Relaxed structures: amorphous Hf64Zr31Ta5 oxide

A learned potential made each cell by melting and quenching, and DFT then relaxed it at 0 K.

A cell of the glass, with its volume free (Hf21O67Ta2Zr10), relaxed in r2SCAN+rVV10:
100
Lattice="10.5794 0 0 0 10.5794 0 0 0 10.5794" pbc="T T T"
O 6.971 3.662 0.041
O 1.609 9.268 0.038
O 2.018 3.362 0.052
Hf 7.897 1.823 0.238
O 6.337 0.643 0.448
Ta 9.985 5.171 0.599
O 6.124 6.642 0.801
O 3.457 1.124 0.969
O 9.818 1.375 1.001
O 4.446 3.922 1.114
Zr 1.768 7.586 1.108
Zr 8.139 7.804 1.274
Hf 1.148 2.098 1.356
Hf 6.225 4.844 1.55
O 9.003 9.657 1.515
Zr 4.944 9.829 1.645
O 2.967 5.975 1.766
O 10.512 3.812 1.948
O 10.303 6.868 1.877
O 8.256 4.955 1.957
O 3.192 9.181 2.35
Zr 4.241 2.368 2.367
O 6.275 8.583 2.421
O 1.027 0.33 2.451
O 7.979 1.833 2.538
Hf 9.536 0.356 2.948
O 5.272 0.715 2.985
O 2.379 2.656 2.99
O 6.195 3.43 3.135
O 5.378 5.806 3.325
O 8.269 7.428 3.325
Hf 8.855 3.639 3.355
O 1.654 7.619 3.378
Zr 3.299 6.267 3.708
O 10.206 2.212 3.911
O 10.396 9.298 3.919
Hf 1.849 9.734 3.893
Zr 10.259 7.219 3.979
Hf 6.394 7.425 4.14
O 7.909 10.349 4.109
Hf 6.683 1.421 4.245
O 1.945 4.906 4.362
O 9.648 5.193 4.401
O 4.202 7.875 4.621
Hf 1.336 2.974 4.745
O 4.939 2.384 4.881
O 1.564 0.932 5.124
O 7.847 2.966 5.118
Zr 5.806 4.361 5.13
O 7.178 5.806 5.364
O 4.134 5.372 5.521
O 6.349 8.776 5.593
O 4 0.035 5.861
O 0.748 6.569 5.893
O 9.035 7.805 5.866
O 1.526 9.072 5.86
Ta 8.152 9.513 5.923
O 9.505 0.315 6.128
O 2.785 3.155 6.158
O 6.927 0.802 6.275
Hf 9.417 5.478 6.406
O 0.407 4.054 6.516
Hf 2.34 5.191 6.503
Zr 4.132 8.761 6.501
Zr 4.222 1.812 6.782
Hf 0.944 0.281 6.968
Hf 8.42 2.049 7.029
O 5.58 3.54 7.107
O 2.951 7.044 7.245
O 8.372 4.114 7.453
Hf 1.123 7.897 7.47
O 10.311 1.812 7.795
O 7.792 9.323 7.782
O 2.364 1.499 7.975
O 10.076 6.589 8.024
O 2.546 9.505 8.023
O 5.338 8.652 8.069
O 10.574 9.464 8.226
O 6.968 6.336 8.399
O 2.302 4.628 8.461
O 4.744 0.851 8.584
O 7.299 2.135 8.708
Hf 6.646 4.277 8.659
Zr 1.024 3.046 8.775
Hf 8.507 7.637 8.771
Hf 6.394 10.297 9.12
O 4.909 5.19 9.376
Hf 2.998 0.118 9.614
O 8.478 0.274 9.627
Hf 5.293 7.274 9.6
O 9.983 3.751 9.888
O 1.144 1.1 10.045
O 7.03 8.523 10.098
O 3.33 7.116 10.193
O 9.65 8.239 10.289
O 4.596 9.437 10.271
Hf 10.228 10.158 10.318
Hf 3.133 5.056 10.403
O 8.556 6.162 10.405
O 1.057 5.928 10.545

A cell of the glass, with its volume free (Hf21O67Ta2Zr10), relaxed in r2SCAN+rVV10:
100
Lattice="10.7822 0 0 0 10.7822 0 0 0 10.7822" pbc="T T T"
Zr 0.09 3.973 0.047
O 4.788 3.578 0.074
Hf 3.449 2.071 0.377
Hf 8.185 6.456 0.417
Zr 7.655 9.965 0.452
O 6.896 4.973 0.739
Zr 0.024 8.99 0.732
Hf 2.809 6.985 0.821
O 1.718 3.032 0.88
O 9.628 5.218 0.899
Zr 4.574 9.835 0.993
O 7.295 8.011 1.4
O 1.383 5.642 1.496
O 3.171 0.414 1.637
O 9.801 7.417 1.614
O 6.712 2.556 1.803
O 4.448 7.911 1.784
O 1.635 8.487 1.913
O 9.229 9.823 1.947
Hf 5.493 4.197 1.967
O 6.376 10.576 2.018
O 3.863 5.44 2.085
O 3.901 2.756 2.352
O 10.729 3.763 2.351
Hf 2.267 4.044 2.618
Hf 10.552 5.816 2.805
O 9.038 1.591 2.911
Zr 8.47 8.232 3.128
Hf 7.035 1.194 3.378
O 8.582 6.117 3.39
O 1.559 2.259 3.585
O 6.14 5.341 3.554
Hf 4.991 7.051 3.571
Hf 3.219 0.97 3.66
Ta 10.398 2.489 3.746
O 1.138 10.54 3.734
Ta 1.976 8.731 3.809
O 3.626 9.69 3.761
O 2.879 7.035 3.94
O 0.111 7.555 4.008
O 1.324 5.048 4.097
O 6.445 8.311 4.065
O 5.138 1.456 4.262
O 7.28 2.88 4.698
O 9.775 4.049 4.725
O 3.773 3.977 4.78
Hf 7.859 4.88 4.86
O 7.613 0.116 5.013
O 8.685 8.22 5.156
O 10.154 1.538 5.45
Hf 2.755 5.512 5.504
O 4.501 6.728 5.568
Hf 0.779 0.065 5.72
O 2.679 0.982 5.668
Hf 5.378 2.939 5.725
O 1.471 8.86 5.695
Hf 10.433 7.756 6.076
Zr 7.088 9.125 6.059
O 6.326 4.696 6.21
O 9.043 5.911 6.393
O 9.966 9.81 6.454
O 0.894 6.074 6.553
Zr 8.31 1.43 6.709
O 1.29 3.228 6.71
Hf 10.463 4.335 6.938
O 6.856 7.271 6.981
O 6.284 1.535 7.101
O 8.617 3.552 7.18
O 5.329 9.319 7.191
O 4.231 3.054 7.364
Hf 4.81 7.326 7.423
O 3.253 5.515 7.515
Hf 2.557 1.903 7.553
O 1.158 0.254 7.733
O 7.765 10.211 7.734
Hf 7.392 5.423 7.892
O 2.959 8.002 8.005
O 0.298 8.223 8.05
O 9.549 1.234 8.204
O 3.632 0.195 8.315
Hf 9.941 10.116 8.491
Zr 5.752 0.053 8.65
Zr 1.574 6.501 8.613
O 5.544 6.041 8.772
O 0.288 4.81 8.89
Hf 2.27 9.624 8.896
O 6.53 3.772 8.958
Hf 4.375 4.364 8.987
O 8.459 6.262 9.303
O 2.758 2.792 9.356
O 3.073 5.776 10.009
O 7.325 0.889 10.083
O 9.139 9.096 10.129
O 0.661 10.264 10.067
O 6.025 9.36 10.172
O 4.77 0.756 10.428
O 1.12 7.505 10.366
O 9.308 2.861 10.517
O 3.267 8.946 10.526
Zr 7.348 2.867 10.571

A cell of the glass, with its volume free (Hf21O67Ta2Zr10), relaxed in r2SCAN+rVV10:
100
Lattice="10.7408 0 0 0 10.7408 0 0 0 10.7408" pbc="T T T"
O 4.952 5.709 0.051
O 9.565 1.708 0.173
Hf 1.589 4.313 0.249
O 7.393 7.922 0.713
O 7.835 4.239 0.938
O 1.826 6.221 0.918
O 6.646 1.602 0.95
Hf 5.782 3.837 1.034
O 1.451 8.852 0.991
O 9.745 7.215 1.095
O 3.965 0.5 1.226
Ta 8.272 0.593 1.172
O 10.581 3.925 1.236
O 4.402 8.071 1.332
O 9.411 9.753 1.455
O 3.174 4.157 1.554
O 1.053 0.807 1.676
Hf 3.603 6.348 1.948
Hf 0.615 7.29 2.217
Zr 2.633 9.995 2.246
O 7.049 10.075 2.182
Hf 5.521 0.677 2.502
O 5.221 2.67 2.628
O 5.261 5.267 2.569
Hf 8.279 8.279 2.555
O 8.88 1.711 2.665
Zr 9.128 4.526 2.701
O 8.019 6.237 2.983
O 2.473 7.785 3.076
O 0.019 5.69 3.397
O 4.394 9.959 3.427
Zr 0.278 1.526 3.455
Zr 3.66 3.559 3.548
O 10.174 8.362 3.618
O 1.712 2.959 3.73
O 2.685 5.432 3.849
O 7.49 3.89 3.854
O 1.714 0.051 3.994
O 10.038 3.375 4.207
Zr 6.411 5.816 4.232
O 7.301 8.216 4.343
O 6.532 0.527 4.389
O 4.906 7.346 4.528
Zr 7.943 2.064 4.714
O 9.677 0.839 4.853
O 3.876 1.874 4.943
Zr 0.891 4.483 4.927
Hf 5.748 9.416 4.862
O 4.855 4.401 5.017
Hf 3.025 6.954 5.153
O 2.04 8.653 5.384
Hf 0.036 8.287 5.518
O 1 6.451 5.942
Hf 2.279 10.616 6.017
O 6.325 2.539 6.139
O 7.08 5.588 6.129
O 4.238 9.938 6.173
O 2.671 3.977 6.28
O 1.227 1.624 6.357
Ta 4.436 2.96 6.382
O 8.784 2.722 6.491
O 0.25 9.974 6.532
O 9.424 7.35 6.664
Hf 9.985 1.001 6.898
O 0.206 4.219 6.876
O 6.31 8.836 6.876
O 3.783 6.749 7.023
O 8.251 0.111 7.115
Hf 7.497 7.175 7.333
Hf 7.349 3.839 7.404
O 3.402 2.008 7.843
O 5.288 4.2 7.805
Hf 4.345 8.578 7.787
Hf 1.584 3.067 7.939
Zr 10.485 5.925 7.904
O 2.499 9.428 7.86
O 8.518 5.487 8.286
Hf 7.004 10.317 8.49
O 5.649 0.984 8.642
O 10.739 1.864 8.617
O 5.864 6.883 8.615
Hf 4.207 5.582 8.782
O 8.06 8.378 8.824
O 2.414 4.766 9.037
O 7.695 3.009 9.122
O 0.227 7.428 9.206
O 5.312 9.349 9.438
O 10.736 4.526 9.487
O 3.44 7.527 9.469
Hf 1.78 8.732 9.649
O 10.723 9.929 9.634
Zr 4.093 1.299 9.806
O 2.453 10.668 10.034
O 1.996 2.484 10.09
O 8.05 10.462 10.166
O 4.734 3.079 10.333
Hf 9.151 3.559 10.279
Zr 9.318 8.615 10.344
Hf 0.703 0.905 10.405
Hf 5.651 7.72 10.592

A cell of the glass, with its volume free (Hf21O67Ta2Zr10), relaxed in r2SCAN+rVV10:
100
Lattice="10.6213 0 0 0 10.6213 0 0 0 10.6213" pbc="T T T"
Ta 7.123 2.968 0.049
O 5.451 3.722 0.011
Hf 1.906 5.624 0.115
Zr 4.23 1.074 0.216
Hf 9.282 6.731 0.225
O 10.001 8.555 0.189
O 1.273 3.672 0.535
O 5.465 7.571 0.505
Zr 1.523 9.33 0.501
Zr 9.272 10.508 0.579
Hf 5.526 5.616 0.736
O 7.453 9.618 0.724
O 8.619 3.769 1.226
O 2.41 0.557 1.317
O 3.59 5.486 1.3
O 7.639 6.222 1.345
O 10.217 1.774 1.394
O 0.411 6.134 1.525
Hf 5.894 9.083 1.695
O 6.985 2.026 1.797
O 2.92 8.77 1.784
O 3.78 2.486 1.893
O 0.242 9.859 2.024
Zr 1.627 2.403 2.093
O 4.984 0.192 2.345
O 5.798 4.302 2.515
O 8.719 0.236 2.803
Hf 8.835 2.39 2.903
Hf 5.363 2.153 3.072
O 10.568 3.509 3.109
O 5.595 6.601 3.161
Hf 3.107 10.159 3.201
Zr 7.478 5.559 3.264
Hf 0.662 5.348 3.367
Hf 4.081 5.179 3.495
O 2.45 6.418 3.476
O 6.942 8.752 3.482
O 2.372 3.857 3.594
O 9.443 6.2 3.644
O 1.653 1.152 3.834
Zr 0.029 10.4 3.883
O 4.108 8.653 4.168
O 7.875 3.797 4.26
O 1.571 9.172 4.335
O 6.835 1.537 4.401
O 4.085 0.984 4.635
Zr 7.656 10.319 4.565
O 9.627 1.455 4.691
O 4.761 3.449 4.673
Hf 5.778 7.717 5.049
O 7.425 6.463 5.115
Zr 2.529 7.569 5.142
O 9.474 9.132 5.094
Hf 2.787 2.589 5.323
O 0.735 6.07 5.358
O 4.285 6.252 5.373
Zr 9.446 6.87 5.615
O 6.015 9.665 5.599
Hf 6.601 3.122 5.871
O 0.817 3.261 5.892
Hf 4.499 0.029 6.527
O 8.231 0.186 6.564
Hf 9.923 2.112 6.563
O 3.057 4.144 6.622
O 3.253 9.038 6.62
O 2.783 1.243 6.876
O 5.715 1.664 6.947
O 6.052 4.639 7.013
O 9.372 5.412 7.042
O 2.375 6.582 7.024
O 8.366 7.892 7.087
O 0.143 0.416 7.174
O 8.1 2.641 7.169
O 5.914 7.215 7.212
Hf 1.227 4.806 7.256
O 0.354 8.299 7.302
Ta 9.412 9.439 7.358
Hf 4.311 5.729 7.619
Hf 7.504 5.831 8.017
O 5.77 10.006 8.12
Hf 2.217 8.258 8.232
Hf 7.177 0.872 8.28
O 0.339 2.92 8.383
Hf 1.626 1.125 8.64
O 3.983 7.507 8.773
O 2.508 5.042 8.912
O 8.58 10.009 8.94
Hf 5.769 8.237 9.212
O 2.475 9.975 9.212
O 5.662 5.811 9.274
O 7.973 4.283 9.452
O 7.818 7.198 9.471
O 3.087 2.005 9.578
O 6.083 1.497 9.841
O 10.425 5.378 9.787
O 8.573 1.752 9.885
O 0.36 0.361 10.041
O 1.672 7.53 10.063
Zr 10.044 3.355 10.285
O 4.889 9.83 10.543

A cell of the glass, with its volume free (Hf21O67Ta2Zr10), relaxed in r2SCAN+rVV10:
100
Lattice="10.6343 0 0 0 10.6343 0 0 0 10.6343" pbc="T T T"
Zr 8.029 2.171 0.109
Zr 1.127 8.604 0.148
O 3.725 1.977 0.241
Hf 5.814 9.209 0.275
O 7.903 4.124 0.55
Hf 8.519 6.244 0.665
O 9.96 9.453 0.661
O 10.442 5.453 0.845
O 5.189 4.147 0.898
Zr 4.509 6.155 0.934
O 2.605 7.387 1.016
O 3.994 10.144 1.011
Hf 0.1 0.642 1.405
O 10.012 2.644 1.558
O 6.61 6.104 1.629
O 1.788 4.04 1.94
O 5.233 8.039 1.882
O 8.67 7.659 2.013
O 7.396 1.934 2.11
O 1.388 9.508 2.073
O 7.007 9.817 2.08
Zr 3.402 1.393 2.197
Hf 6.775 4.128 2.195
Ta 10.461 4.275 2.474
Zr 3.304 8.518 2.635
O 8.672 5.099 2.679
O 1.507 1.385 2.753
O 3.848 6.104 3.032
O 9.735 0.145 3.122
Hf 7.094 7.803 3.093
O 4.132 2.917 3.262
Ta 7.728 0.384 3.359
O 0.856 5.56 3.643
O 3.365 10.438 3.603
Hf 2.767 4.567 3.821
O 1.842 8.28 4.141
Zr 1.096 10.217 4.094
O 6.049 0.91 4.18
O 9.86 3.568 4.16
O 7.026 3.716 4.188
O 4.749 8.341 4.318
O 6.611 6.298 4.424
O 7.582 9.309 4.471
O 9.132 7 4.629
Hf 8.389 5.15 5.036
Hf 0.436 7.106 5.018
Hf 5.528 2.75 5.106
O 8.655 0.905 5.246
O 4.515 4.477 5.244
Zr 4.751 6.521 5.296
Zr 4.691 10.111 5.323
O 1.889 3.524 5.402
O 2.57 6.083 5.542
O 1.116 0.949 5.605
Zr 10.107 2.329 5.622
O 10.484 9.235 5.57
O 4.047 1.458 5.664
O 10.345 5.431 6.218
O 3.057 9.645 6.326
Hf 8.421 9.761 6.305
O 8.656 3.474 6.392
O 6.259 10.148 6.623
Hf 2.602 2.066 6.833
O 6.32 2.518 6.945
O 7.726 5.705 6.941
Zr 1.622 4.954 6.967
O 5.317 7.273 7.001
O 0.844 7.402 7.097
O 0.534 2.804 7.336
Hf 1.408 9.342 7.376
O 8.405 8.209 7.715
O 3.034 3.81 7.911
O 8.206 0.333 7.959
Hf 7.551 3.85 8.031
Hf 9.691 6.532 7.997
O 1.916 0.722 8.149
Hf 6.21 0.739 8.278
O 10.422 10.118 8.317
O 4.23 1.65 8.389
Hf 6.481 6.83 8.523
O 5.783 4.909 8.686
O 0.627 5.329 8.771
Hf 0.1 1.573 8.909
O 9.04 2.906 9.024
O 2.305 8.944 9.142
O 4.993 9.939 9.157
O 8.273 5.74 9.258
O 6.443 2.531 9.479
Hf 4.508 3.479 9.541
Hf 8.861 9.524 9.588
Hf 3.285 0.283 9.695
O 10.178 7.652 9.68
O 1.18 2.735 10.047
O 5.131 7.322 10.017
O 7.11 0.106 10.214
O 3.29 5.053 10.22
O 7.463 8.065 10.176
O 9.508 0.881 10.38
Hf 1.4 4.579 10.49
O 1.432 0.201 10.587
